Relaxed structures from a DFT study of an adatom of F on the Se face on free-standing monolayer MoSSe (Janus 2H)

They can include metastable forms and reference structures, such as a clean host or a free molecule. Learned potentials proposed many of the starting structures, and made any amorphous part.

A slab (FMo36S36Se36, charge +2, net moment 1 μB), relaxed in r2SCAN+rVV10:
109
Lattice="19.4219 0 0 -9.7109 16.8198 0 0 0 19" pbc="T T F"
F 8.1 15.884 7.147
Se 0.016 1.898 8.612
Se 3.248 1.875 8.623
Se 6.477 1.87 8.622
Se 9.707 1.87 8.622
Se 12.937 1.875 8.622
Se 16.17 1.898 8.611
Se -1.618 4.672 8.628
Se 1.625 4.684 8.62
Se 4.859 4.674 8.622
Se 8.092 4.672 8.623
Se 11.326 4.674 8.622
Se 14.56 4.684 8.619
Se -3.237 7.476 8.627
Se -0.001 7.476 8.627
Se 3.237 7.475 8.625
Se 6.474 7.471 8.622
Se 9.711 7.471 8.622
Se 12.948 7.475 8.624
Se -4.854 10.278 8.627
Se -1.618 10.278 8.632
Se 1.617 10.278 8.628
Se 4.848 10.267 8.62
Se 8.092 10.266 8.622
Se 11.337 10.266 8.62
Se -6.473 13.081 8.628
Se -3.236 13.081 8.628
Se -0.001 13.081 8.628
Se 3.236 13.081 8.628
Se 6.456 13.053 8.612
Se 9.729 13.053 8.612
Se -8.059 15.883 8.612
Se -4.842 15.884 8.62
Se -1.619 15.885 8.625
Se 1.604 15.884 8.62
Se 4.822 15.883 8.612
Se 8.094 15.885 8.903
Mo 6.477 0.003 10.317
Mo 9.708 0.003 10.317
Mo 16.097 0.05 10.322
Mo 0.088 0.05 10.323
Mo 1.623 2.818 10.313
Mo 4.861 2.806 10.315
Mo 8.092 2.804 10.317
Mo 11.324 2.806 10.315
Mo 14.562 2.818 10.312
Mo 17.803 2.794 10.316
Mo 0.005 5.605 10.317
Mo 3.242 5.607 10.317
Mo 6.475 5.605 10.317
Mo 9.71 5.606 10.316
Mo 12.943 5.607 10.316
Mo 16.18 5.605 10.317
Mo -1.619 8.407 10.322
Mo 1.62 8.408 10.32
Mo 4.857 8.405 10.317
Mo 8.092 8.403 10.315
Mo 11.328 8.405 10.317
Mo 14.565 8.409 10.32
Mo -3.239 11.214 10.322
Mo 0.002 11.214 10.323
Mo 3.24 11.209 10.317
Mo 6.463 11.201 10.313
Mo 9.722 11.201 10.313
Mo 12.945 11.209 10.317
Mo 8.092 13.915 10.323
Mo -4.854 14.021 10.317
Mo -1.619 14.018 10.32
Mo 1.617 14.021 10.317
Mo 4.863 14.02 10.316
Mo 11.322 14.02 10.317
Mo -6.459 16.816 10.313
Mo 3.222 16.816 10.312
S 3.243 1.872 11.831
S 6.476 1.871 11.836
S 9.709 1.871 11.836
S 12.942 1.872 11.83
S -1.619 4.667 11.832
S 1.625 4.677 11.838
S 4.859 4.672 11.836
S 8.093 4.672 11.834
S 11.326 4.672 11.835
S 14.56 4.677 11.837
S -3.239 7.472 11.837
S 0.002 7.472 11.837
S 3.24 7.473 11.836
S 6.475 7.472 11.836
S 9.709 7.472 11.836
S 12.945 7.473 11.836
S -4.859 10.278 11.837
S -1.619 10.278 11.837
S 1.622 10.278 11.837
S 4.854 10.27 11.838
S 8.092 10.272 11.831
S 11.331 10.269 11.838
S -6.478 13.083 11.832
S -3.239 13.085 11.837
S 0.002 13.085 11.837
S 3.241 13.084 11.832
S -4.847 15.888 11.838
S -1.618 15.888 11.836
S 1.611 15.888 11.837
S 8.093 15.885 11.777
S 0.017 1.893 11.852
S 16.168 1.892 11.852
S 6.462 13.055 11.852
S 9.723 13.055 11.852
S -8.063 15.888 11.853
S 4.826 15.888 11.852

A slab (FMo36S36Se36, charge +1), relaxed in r2SCAN+rVV10:
109
Lattice="19.4219 0 0 -9.7109 16.8198 0 0 0 19" pbc="T T F"
F 8.095 15.887 7.144
Se 0.016 1.9 8.616
Se 3.25 1.876 8.624
Se 6.479 1.871 8.621
Se 9.708 1.871 8.621
Se 12.937 1.875 8.625
Se 16.17 1.9 8.617
Se -1.618 4.674 8.628
Se 1.626 4.685 8.62
Se 4.86 4.674 8.621
Se 8.093 4.672 8.622
Se 11.326 4.674 8.621
Se 14.56 4.685 8.62
Se -3.236 7.477 8.623
Se 0 7.477 8.624
Se 3.238 7.475 8.623
Se 6.474 7.47 8.621
Se 9.711 7.47 8.621
Se 12.948 7.475 8.621
Se -4.853 10.278 8.622
Se -1.617 10.278 8.625
Se 1.617 10.278 8.624
Se 4.848 10.265 8.621
Se 8.092 10.264 8.624
Se 11.338 10.265 8.619
Se -6.471 13.08 8.626
Se -3.235 13.08 8.622
Se 0 13.08 8.624
Se 3.235 13.08 8.629
Se 6.454 13.052 8.617
Se 9.73 13.052 8.615
Se -8.058 15.883 8.615
Se -4.84 15.885 8.619
Se -1.618 15.885 8.622
Se 1.604 15.884 8.621
Se 4.821 15.883 8.618
Se 8.094 15.885 8.907
Mo 0.087 0.049 10.325
Mo 6.479 0.003 10.314
Mo 9.707 0.003 10.315
Mo 16.1 0.049 10.326
Mo 1.625 2.819 10.314
Mo 4.863 2.807 10.314
Mo 8.093 2.804 10.314
Mo 11.323 2.807 10.314
Mo 14.562 2.82 10.314
Mo 17.804 2.798 10.318
Mo 0.006 5.608 10.315
Mo 3.243 5.608 10.315
Mo 6.476 5.605 10.315
Mo 9.71 5.605 10.314
Mo 12.944 5.609 10.314
Mo 16.181 5.609 10.315
Mo -4.855 8.409 10.314
Mo -1.618 8.408 10.316
Mo 1.62 8.409 10.316
Mo 4.856 8.404 10.316
Mo 8.093 8.401 10.314
Mo 11.329 8.404 10.314
Mo -3.237 11.213 10.315
Mo 0.001 11.213 10.317
Mo 3.238 11.207 10.316
Mo 6.463 11.199 10.315
Mo 9.723 11.2 10.313
Mo 12.948 11.207 10.313
Mo 8.093 13.917 10.325
Mo -4.851 14.019 10.313
Mo -1.618 14.017 10.315
Mo 1.614 14.019 10.316
Mo 4.86 14.019 10.32
Mo 11.325 14.019 10.316
Mo -6.456 16.816 10.313
Mo 3.221 16.816 10.315
S 3.246 1.873 11.833
S 6.478 1.871 11.839
S 9.708 1.871 11.84
S 12.94 1.874 11.835
S -1.618 4.673 11.835
S 1.626 4.681 11.84
S 4.86 4.673 11.84
S 8.093 4.672 11.839
S 11.326 4.673 11.839
S 14.56 4.681 11.84
S -3.238 7.476 11.839
S 0.001 7.475 11.84
S 3.238 7.474 11.84
S 6.476 7.47 11.84
S 9.711 7.471 11.839
S 12.948 7.475 11.839
S -4.855 10.277 11.838
S -1.619 10.278 11.839
S 1.619 10.277 11.841
S 4.852 10.267 11.841
S 8.094 10.268 11.834
S 11.335 10.268 11.839
S -6.473 13.081 11.833
S -3.236 13.082 11.839
S -0.001 13.082 11.84
S 3.236 13.081 11.837
S -4.844 15.886 11.839
S -1.618 15.886 11.839
S 1.607 15.887 11.841
S 8.094 15.885 11.787
S 0.019 1.895 11.854
S 16.168 1.895 11.855
S 6.461 13.053 11.856
S 9.727 13.053 11.854
S -8.06 15.887 11.853
S 4.825 15.887 11.856

A slab (FMo36S36Se36, net moment 1 μB), relaxed in r2SCAN+rVV10:
109
Lattice="19.4219 0 0 -9.7109 16.8198 0 0 0 19" pbc="T T F"
F 8.953 15.385 7.02
Se 0 1.874 8.739
Se 1.621 4.674 8.747
Se 3.239 7.475 8.75
Se 4.855 10.277 8.748
Se 6.47 13.08 8.738
Se 9.727 13.062 8.747
Se -8.068 15.883 8.747
Se 3.242 1.865 8.753
Se 6.476 1.868 8.759
Se 9.711 1.87 8.762
Se 12.944 1.872 8.764
Se 16.176 1.873 8.76
Se -1.621 4.673 8.751
Se 4.858 4.67 8.753
Se 8.094 4.672 8.759
Se 11.329 4.673 8.762
Se 14.563 4.674 8.76
Se -3.237 7.475 8.756
Se 0 7.476 8.75
Se 6.477 7.474 8.753
Se 9.713 7.475 8.759
Se 12.948 7.475 8.759
Se -4.853 10.277 8.757
Se -1.617 10.278 8.754
Se 1.619 10.279 8.75
Se 8.099 10.278 8.753
Se 11.334 10.276 8.757
Se -6.468 13.079 8.753
Se -3.234 13.081 8.756
Se 0.001 13.083 8.756
Se 3.236 13.085 8.751
Se -4.85 15.884 8.757
Se -1.618 15.886 8.76
Se 1.615 15.888 8.76
Se 4.848 15.892 8.761
Se 8.123 15.869 8.756
Mo -1.617 2.799 10.439
Mo 1.617 2.803 10.436
Mo 4.855 2.804 10.446
Mo -3.237 5.606 10.446
Mo 0.002 5.606 10.44
Mo 3.238 5.606 10.441
Mo 6.474 5.607 10.446
Mo -4.853 8.41 10.448
Mo -1.616 8.409 10.444
Mo 1.62 8.409 10.44
Mo 4.857 8.41 10.441
Mo 8.092 8.411 10.446
Mo -6.47 11.212 10.447
Mo -3.234 11.212 10.447
Mo 0.003 11.212 10.444
Mo 3.239 11.213 10.44
Mo 6.474 11.216 10.436
Mo 9.716 11.211 10.449
Mo -8.089 14.015 10.442
Mo -4.852 14.014 10.447
Mo -1.617 14.016 10.448
Mo 1.619 14.017 10.446
Mo 4.86 14.018 10.439
Mo 8.104 14.013 10.423
Mo -9.701 16.813 10.423
Mo -6.469 16.817 10.449
Mo 6.475 0 10.45
Mo 9.709 0 10.452
Mo 12.943 0 10.454
Mo 16.165 0.012 10.466
Mo 8.091 2.804 10.451
Mo 11.327 2.805 10.454
Mo 14.564 2.808 10.454
Mo 9.71 5.608 10.451
Mo 12.947 5.609 10.452
Mo 11.331 8.41 10.45
S 0.002 1.864 11.954
S 3.232 1.871 11.966
S 6.471 1.87 11.972
S 9.708 1.869 11.976
S 12.946 1.87 11.977
S 16.185 1.877 11.98
S -1.614 4.669 11.962
S 1.619 4.67 11.961
S 4.854 4.673 11.968
S 8.09 4.674 11.973
S 11.328 4.675 11.976
S 14.568 4.677 11.974
S -3.233 7.475 11.969
S 0.004 7.474 11.964
S 3.238 7.475 11.963
S 6.472 7.477 11.968
S 9.709 7.478 11.972
S 12.95 7.478 11.974
S -4.852 10.278 11.971
S -1.614 10.277 11.968
S 1.622 10.277 11.965
S 4.858 10.28 11.961
S 8.089 10.283 11.966
S 11.333 10.28 11.972
S -6.473 13.082 11.968
S -3.235 13.08 11.971
S 0.003 13.08 11.969
S 3.243 13.081 11.963
S 6.48 13.084 11.954
S 9.713 13.087 11.965
S -8.095 15.882 11.965
S -4.854 15.882 11.972
S -1.619 15.883 11.974
S 1.615 15.883 11.974
S 4.849 15.882 11.979
S 8.097 15.883 11.954

A slab (FMo36S36Se36, net moment 1 μB), relaxed in r2SCAN+rVV10:
109
Lattice="19.4219 0 0 -9.7109 16.8198 0 0 0 19" pbc="T T F"
F 10.475 15.398 7.019
Se 0.005 1.882 8.74
Se -1.616 4.681 8.749
Se -4.851 10.284 8.749
Se -6.465 13.087 8.74
Se 9.7 13.07 8.749
Se 8.072 15.889 8.749
Se 3.251 1.882 8.761
Se 6.482 1.879 8.766
Se 9.715 1.877 8.764
Se 12.95 1.875 8.761
Se 16.185 1.873 8.754
Se 1.625 4.68 8.753
Se 4.864 4.682 8.761
Se 8.098 4.68 8.764
Se 11.332 4.679 8.761
Se 14.568 4.678 8.755
Se -3.234 7.482 8.751
Se 0.004 7.483 8.752
Se 3.242 7.482 8.757
Se 6.478 7.482 8.761
Se 9.713 7.482 8.761
Se 12.949 7.482 8.755
Se -1.614 10.287 8.752
Se 1.622 10.286 8.756
Se 4.857 10.285 8.758
Se 8.092 10.283 8.759
Se 11.328 10.285 8.754
Se -3.231 13.092 8.753
Se 0.004 13.091 8.757
Se 3.238 13.088 8.758
Se 6.472 13.086 8.755
Se -8.117 15.876 8.759
Se -4.842 15.899 8.761
Se -1.611 15.896 8.761
Se 1.622 15.894 8.761
Se 4.854 15.891 8.759
Mo 16.184 0.004 10.45
Mo 19.416 0.001 10.425
Mo -1.612 2.811 10.438
Mo 1.622 2.807 10.44
Mo 14.571 2.811 10.448
Mo -3.234 5.614 10.442
Mo 0.003 5.614 10.441
Mo 3.241 5.614 10.448
Mo 12.953 5.615 10.448
Mo -4.852 8.417 10.442
Mo -1.616 8.417 10.442
Mo 1.621 8.416 10.446
Mo 11.334 8.418 10.448
Mo -6.469 11.223 10.438
Mo -3.234 11.22 10.441
Mo 0.002 11.22 10.446
Mo 3.238 11.219 10.449
Mo 6.475 11.219 10.449
Mo 9.71 11.218 10.45
Mo -4.855 14.026 10.44
Mo -1.615 14.025 10.448
Mo 4.856 14.022 10.449
Mo 8.093 14.022 10.443
Mo 11.323 14.019 10.425
Mo 3.262 0.02 10.466
Mo 6.484 0.008 10.455
Mo 9.717 0.008 10.454
Mo 12.951 0.007 10.452
Mo 4.862 2.816 10.455
Mo 8.099 2.812 10.456
Mo 11.335 2.811 10.453
Mo 6.479 5.616 10.454
Mo 9.716 5.615 10.453
Mo 4.858 8.417 10.45
Mo 8.095 8.417 10.452
Mo 1.621 14.023 10.45
S 0.002 1.871 11.956
S 3.241 1.884 11.981
S 6.48 1.878 11.978
S 9.718 1.877 11.978
S 12.955 1.877 11.974
S 16.194 1.878 11.967
S -1.615 4.678 11.963
S 1.619 4.676 11.964
S 4.859 4.684 11.976
S 8.098 4.682 11.978
S 11.337 4.682 11.974
S 14.573 4.681 11.969
S -3.234 7.483 11.965
S 0.001 7.481 11.966
S 3.237 7.482 11.971
S 6.476 7.485 11.975
S 9.717 7.485 11.974
S 12.954 7.485 11.969
S -4.853 10.288 11.963
S -1.618 10.285 11.966
S 1.619 10.284 11.969
S 4.856 10.286 11.973
S 8.093 10.287 11.973
S 11.337 10.29 11.967
S -6.476 13.091 11.956
S -3.238 13.088 11.964
S 0.001 13.087 11.971
S 3.239 13.087 11.973
S 6.477 13.089 11.97
S 9.714 13.094 11.966
S -8.093 15.89 11.954
S -4.845 15.89 11.98
S -1.611 15.89 11.976
S 1.623 15.891 11.975
S 4.858 15.89 11.973
S 8.1 15.89 11.966

A slab (FMo36S36Se36, net moment 1 μB), relaxed in r2SCAN+rVV10:
109
Lattice="19.4219 0 0 -9.7109 16.8198 0 0 0 19" pbc="T T F"
F 9.665 14.935 7.047
Se 0 1.862 8.72
Se 3.233 1.856 8.736
Se 6.472 1.867 8.73
Se 9.713 1.869 8.727
Se 12.953 1.866 8.733
Se 16.191 1.854 8.74
Se -1.618 4.667 8.721
Se 1.62 4.668 8.72
Se 4.857 4.667 8.723
Se 8.094 4.672 8.726
Se 11.33 4.672 8.726
Se 14.567 4.667 8.724
Se -3.239 7.474 8.716
Se 0.001 7.475 8.712
Se 3.24 7.474 8.717
Se 6.479 7.477 8.724
Se 9.711 7.479 8.73
Se 12.944 7.477 8.723
Se -4.859 10.281 8.719
Se -1.618 10.279 8.711
Se 1.62 10.28 8.712
Se 4.859 10.28 8.721
Se 8.101 10.29 8.738
Se 11.319 10.291 8.737
Se -6.481 13.085 8.718
Se -3.24 13.085 8.719
Se 0.001 13.086 8.717
Se 3.241 13.085 8.722
Se 6.479 13.085 8.721
Se 9.708 13.091 8.718
Se -8.097 15.884 8.724
Se -4.869 15.888 8.735
Se -1.621 15.889 8.724
Se 1.624 15.889 8.725
Se 4.871 15.888 8.741
Se 8.098 15.878 8.72
Mo 3.241 0.001 10.444
Mo -1.61 2.802 10.418
Mo 1.612 2.804 10.416
Mo 4.854 2.804 10.42
Mo 8.094 2.803 10.417
Mo 11.331 2.804 10.418
Mo 14.57 2.804 10.423
Mo -3.237 5.608 10.41
Mo 0.001 5.61 10.407
Mo 3.239 5.607 10.41
Mo 6.473 5.607 10.414
Mo 9.712 5.606 10.417
Mo 12.951 5.608 10.414
Mo -4.855 8.409 10.409
Mo -1.616 8.411 10.403
Mo 1.618 8.411 10.403
Mo 4.856 8.408 10.41
Mo 8.092 8.412 10.421
Mo 11.332 8.412 10.42
Mo -6.47 11.22 10.415
Mo -3.234 11.212 10.405
Mo 0 11.212 10.403
Mo 3.235 11.212 10.408
Mo 6.471 11.219 10.418
Mo 9.709 11.208 10.448
Mo -4.86 14.01 10.414
Mo -1.617 14.017 10.409
Mo 1.618 14.017 10.411
Mo 4.86 14.009 10.419
Mo 8.102 14.021 10.415
Mo 11.319 14.019 10.412
Mo -3.238 16.817 10.42
Mo 0.001 16.818 10.415
Mo 3.24 16.817 10.424
Mo 9.708 16.81 10.414
Mo 16.182 0.003 10.452
S 0.002 1.871 11.939
S 3.235 1.879 11.948
S 6.475 1.869 11.941
S 9.712 1.868 11.939
S 12.948 1.87 11.943
S -1.615 4.677 11.932
S 1.616 4.677 11.931
S 4.854 4.677 11.938
S 8.093 4.673 11.939
S 11.331 4.674 11.939
S 14.57 4.679 11.938
S -3.234 7.478 11.928
S 0 7.48 11.927
S 3.235 7.477 11.929
S 6.469 7.474 11.938
S 9.712 7.475 11.941
S 12.955 7.476 11.937
S -4.85 10.28 11.93
S -1.615 10.277 11.927
S 1.615 10.277 11.928
S 4.85 10.278 11.932
S 11.341 10.277 11.948
S -6.473 13.081 11.936
S -3.235 13.077 11.93
S 0 13.079 11.929
S 3.234 13.077 11.933
S 6.471 13.079 11.939
S 9.711 13.091 11.949
S -8.101 15.88 11.946
S -4.848 15.877 11.947
S -1.615 15.881 11.938
S 1.615 15.881 11.939
S 16.19 1.88 11.952
S 8.082 10.275 11.951
S 4.849 15.877 11.953
S 8.101 15.879 11.952

A slab (FMo36S36Se36, charge +1), relaxed in HSE06:
109
Lattice="19.289 0 0 -9.6445 16.7047 0 0 0 19" pbc="T T F"
F 8.04 15.778 7.158
Se 0.019 1.892 8.618
Se 3.228 1.864 8.63
Se 6.434 1.858 8.628
Se 9.64 1.858 8.628
Se 12.846 1.864 8.63
Se 16.056 1.892 8.619
Se -1.607 4.644 8.633
Se 4.827 4.643 8.628
Se 8.037 4.64 8.629
Se 11.248 4.643 8.628
Se 1.615 4.655 8.625
Se 14.459 4.655 8.625
Se -3.214 7.427 8.629
Se 0 7.427 8.629
Se 3.215 7.424 8.629
Se 6.43 7.419 8.628
Se 9.645 7.419 8.628
Se 12.86 7.424 8.629
Se -4.82 10.208 8.629
Se -1.607 10.208 8.631
Se 1.605 10.208 8.629
Se 4.813 10.194 8.625
Se 8.037 10.193 8.63
Se 11.261 10.194 8.625
Se -6.426 12.991 8.633
Se -3.213 12.991 8.629
Se -0.002 12.991 8.629
Se 3.212 12.991 8.634
Se 6.408 12.959 8.619
Se 9.666 12.959 8.619
Se -7.997 15.775 8.618
Se -4.805 15.776 8.625
Se -1.607 15.776 8.629
Se 1.591 15.776 8.625
Se 4.782 15.775 8.619
Se 8.038 15.777 8.901
Mo 6.435 0.003 10.313
Mo 9.64 0.003 10.313
Mo 0.089 0.051 10.316
Mo 15.986 0.051 10.316
Mo 1.613 2.802 10.31
Mo 4.83 2.788 10.312
Mo 8.037 2.785 10.313
Mo 11.245 2.788 10.312
Mo 14.462 2.802 10.31
Mo 17.682 2.777 10.313
Mo 0.005 5.571 10.312
Mo 3.22 5.571 10.313
Mo 6.431 5.568 10.313
Mo 9.644 5.568 10.313
Mo 12.855 5.571 10.313
Mo 16.069 5.571 10.312
Mo 4.822 8.347 10.313
Mo 8.037 8.344 10.312
Mo 11.252 8.347 10.313
Mo -4.822 8.352 10.313
Mo -1.607 8.351 10.314
Mo 1.608 8.352 10.313
Mo -3.215 11.137 10.314
Mo 0.001 11.137 10.314
Mo 3.215 11.131 10.313
Mo 6.417 11.123 10.311
Mo 9.658 11.123 10.311
Mo 12.859 11.131 10.312
Mo 8.037 13.819 10.316
Mo -4.817 13.924 10.312
Mo -1.607 13.921 10.313
Mo 1.603 13.924 10.313
Mo 4.828 13.924 10.313
Mo 11.246 13.924 10.313
Mo -6.411 16.7 10.31
Mo 3.197 16.7 10.31
S 0.019 1.882 11.842
S 3.223 1.861 11.824
S 6.433 1.859 11.831
S 9.641 1.859 11.831
S 12.851 1.861 11.824
S 16.055 1.882 11.842
S -1.607 4.639 11.824
S 1.615 4.65 11.831
S 4.826 4.642 11.831
S 8.037 4.64 11.83
S 11.248 4.642 11.831
S 14.46 4.65 11.831
S -3.215 7.425 11.83
S 0.001 7.425 11.83
S 3.215 7.424 11.83
S 6.43 7.42 11.831
S 9.644 7.42 11.831
S 12.859 7.424 11.83
S -4.822 10.208 11.83
S -1.607 10.208 11.829
S 1.608 10.207 11.83
S 4.817 10.198 11.831
S 8.037 10.199 11.824
S 11.257 10.198 11.831
S -6.43 12.993 11.824
S -3.214 12.993 11.83
S -0.001 12.993 11.83
S 3.216 12.993 11.824
S 6.417 12.963 11.842
S 9.658 12.963 11.842
S -8.005 15.78 11.842
S -4.81 15.778 11.831
S -1.607 15.777 11.83
S 1.596 15.778 11.831
S 4.791 15.78 11.842
S 8.037 15.777 11.76

A slab (FMo36S36Se36, net moment 1 μB), relaxed in HSE06:
109
Lattice="19.289 0 0 -9.6445 16.7047 0 0 0 19" pbc="T T F"
F 8.831 15.318 7.021
Se 0.001 1.866 8.755
Se 3.221 1.853 8.77
Se 6.433 1.855 8.777
Se 9.644 1.857 8.781
Se 12.855 1.859 8.782
Se 16.063 1.864 8.774
Se -1.61 4.642 8.769
Se 1.61 4.643 8.766
Se 4.826 4.639 8.772
Se 8.039 4.639 8.778
Se 11.251 4.64 8.781
Se 14.463 4.643 8.777
Se -3.215 7.424 8.775
Se 0 7.425 8.769
Se 3.217 7.423 8.769
Se 6.433 7.422 8.772
Se 9.647 7.423 8.778
Se 12.86 7.423 8.778
Se -4.819 10.206 8.776
Se -1.606 10.208 8.774
Se 1.607 10.208 8.769
Se 4.822 10.205 8.766
Se 8.043 10.205 8.77
Se 11.258 10.203 8.775
Se -6.422 12.988 8.771
Se -3.211 12.991 8.775
Se 0.001 12.993 8.775
Se 3.212 12.994 8.769
Se 6.422 12.987 8.755
Se 9.663 12.97 8.761
Se -8.009 15.772 8.761
Se -4.815 15.774 8.775
Se -1.606 15.777 8.778
Se 1.603 15.779 8.777
Se 4.81 15.782 8.774
Se 8.063 15.762 8.772
Mo -1.607 2.78 10.447
Mo 1.607 2.784 10.445
Mo 6.43 11.137 10.445
Mo -8.033 13.918 10.449
Mo 4.826 13.922 10.447
Mo 8.048 13.911 10.427
Mo -9.631 16.7 10.428
Mo 6.431 -0.001 10.46
Mo 9.643 0 10.462
Mo 12.853 0 10.462
Mo 16.052 0.013 10.469
Mo 4.823 2.784 10.456
Mo 8.037 2.784 10.462
Mo 11.25 2.785 10.464
Mo 14.464 2.79 10.462
Mo -3.215 5.568 10.456
Mo 0.002 5.567 10.45
Mo 3.216 5.567 10.451
Mo 6.43 5.568 10.457
Mo 9.644 5.569 10.462
Mo 12.859 5.57 10.463
Mo -4.82 8.351 10.459
Mo -1.605 8.351 10.455
Mo 1.609 8.351 10.451
Mo 4.824 8.352 10.452
Mo 8.037 8.352 10.456
Mo 11.254 8.351 10.461
Mo -6.426 11.134 10.457
Mo -3.212 11.135 10.458
Mo 0.003 11.135 10.455
Mo 3.217 11.135 10.45
Mo 9.65 11.133 10.456
Mo -4.818 13.918 10.457
Mo -1.605 13.919 10.459
Mo 1.608 13.921 10.456
Mo -6.424 16.701 10.456
S 8.042 15.774 11.945
S 0.002 1.849 11.955
S 3.211 1.857 11.967
S 6.427 1.856 11.975
S 9.642 1.856 11.979
S 12.858 1.857 11.979
S 16.074 1.863 11.978
S -1.603 4.636 11.965
S 1.608 4.637 11.964
S 4.82 4.641 11.971
S 8.035 4.642 11.976
S 11.251 4.642 11.979
S 14.468 4.644 11.977
S -3.211 7.423 11.973
S 0.004 7.422 11.968
S 3.216 7.424 11.967
S 6.429 7.426 11.971
S 9.643 7.426 11.976
S 12.861 7.426 11.977
S -4.819 10.208 11.974
S -1.603 10.206 11.972
S 1.612 10.207 11.968
S 4.825 10.21 11.964
S 8.035 10.212 11.967
S 11.255 10.209 11.974
S -6.429 12.992 11.97
S -3.212 12.99 11.974
S 0.003 12.99 11.973
S 3.221 12.991 11.966
S 6.437 12.994 11.955
S 9.646 12.997 11.964
S -8.04 15.774 11.964
S -4.821 15.774 11.974
S -1.608 15.774 11.977
S 1.605 15.774 11.977
S 4.816 15.774 11.978

A slab (FMo36S36Se36, net moment 1 μB), relaxed in HSE06:
109
Lattice="19.289 0 0 -9.6445 16.7047 0 0 0 19" pbc="T T F"
F 9.599 14.817 7.058
Se 3.213 1.843 8.737
Se 16.077 1.841 8.739
Se 0 1.854 8.716
Se 6.427 1.855 8.737
Se 9.645 1.858 8.733
Se 12.862 1.854 8.738
Se -1.608 4.636 8.727
Se 1.608 4.637 8.726
Se 4.824 4.637 8.73
Se 8.038 4.64 8.734
Se 11.251 4.64 8.734
Se 14.466 4.636 8.731
Se -3.218 7.423 8.726
Se 0 7.425 8.72
Se 3.218 7.423 8.725
Se 6.434 7.425 8.731
Se 9.645 7.428 8.739
Se 12.855 7.426 8.732
Se -4.826 10.21 8.728
Se -1.607 10.208 8.721
Se 1.607 10.208 8.72
Se 4.827 10.21 8.727
Se 8.049 10.218 8.74
Se 11.24 10.219 8.741
Se -6.432 12.993 8.717
Se -3.218 12.995 8.726
Se 0 12.996 8.725
Se 3.218 12.995 8.726
Se 6.431 12.993 8.717
Se 9.643 13 8.712
Se -8.038 15.776 8.719
Se -4.834 15.781 8.736
Se -1.61 15.779 8.73
Se 1.61 15.78 8.73
Se 4.837 15.782 8.739
Se 8.042 15.771 8.712
Mo 3.218 0.001 10.436
Mo 9.644 -0.001 10.413
Mo 16.072 0.002 10.441
Mo -1.601 2.779 10.41
Mo 1.601 2.78 10.409
Mo 4.819 2.785 10.418
Mo 8.037 2.784 10.417
Mo 11.252 2.784 10.417
Mo 14.471 2.785 10.418
Mo -3.215 5.568 10.41
Mo 0 5.572 10.405
Mo 3.215 5.567 10.409
Mo 6.429 5.569 10.414
Mo 9.644 5.568 10.418
Mo 12.86 5.569 10.415
Mo -4.823 8.352 10.41
Mo -1.607 8.353 10.405
Mo 1.607 8.353 10.404
Mo 4.823 8.352 10.409
Mo 8.034 8.355 10.42
Mo 11.255 8.355 10.42
Mo -6.43 11.145 10.412
Mo -3.212 11.135 10.406
Mo 0 11.136 10.404
Mo 3.211 11.135 10.405
Mo 6.431 11.145 10.411
Mo 9.643 11.133 10.443
Mo -4.829 13.918 10.41
Mo -1.608 13.921 10.409
Mo 1.608 13.922 10.408
Mo 4.83 13.917 10.41
Mo 8.043 13.923 10.398
Mo 11.247 13.921 10.399
Mo -3.216 16.701 10.417
Mo 3.215 16.7 10.418
Mo 9.641 16.7 10.398
S 0 1.856 11.926
S 3.21 1.863 11.938
S 6.428 1.855 11.932
S 9.644 1.855 11.932
S 12.861 1.855 11.932
S 16.078 1.864 11.94
S -1.603 4.64 11.922
S 1.604 4.64 11.922
S 4.819 4.644 11.93
S 8.036 4.64 11.933
S 11.253 4.64 11.933
S 14.47 4.644 11.931
S -3.213 7.425 11.924
S 0 7.427 11.922
S 3.213 7.425 11.923
S 6.424 7.424 11.932
S 9.644 7.425 11.933
S 12.865 7.424 11.932
S -4.819 10.212 11.924
S -1.605 10.207 11.922
S 1.605 10.207 11.922
S 4.82 10.211 11.922
S 8.028 10.208 11.942
S 11.26 10.209 11.942
S -6.429 12.993 11.926
S -3.216 12.99 11.922
S 0 12.991 11.923
S 3.216 12.989 11.922
S 6.429 12.993 11.925
S 9.644 13.008 11.931
S -8.05 15.77 11.927
S -4.818 15.769 11.938
S -1.605 15.772 11.93
S 1.604 15.772 11.93
S 4.818 15.77 11.94
S 8.05 15.769 11.929
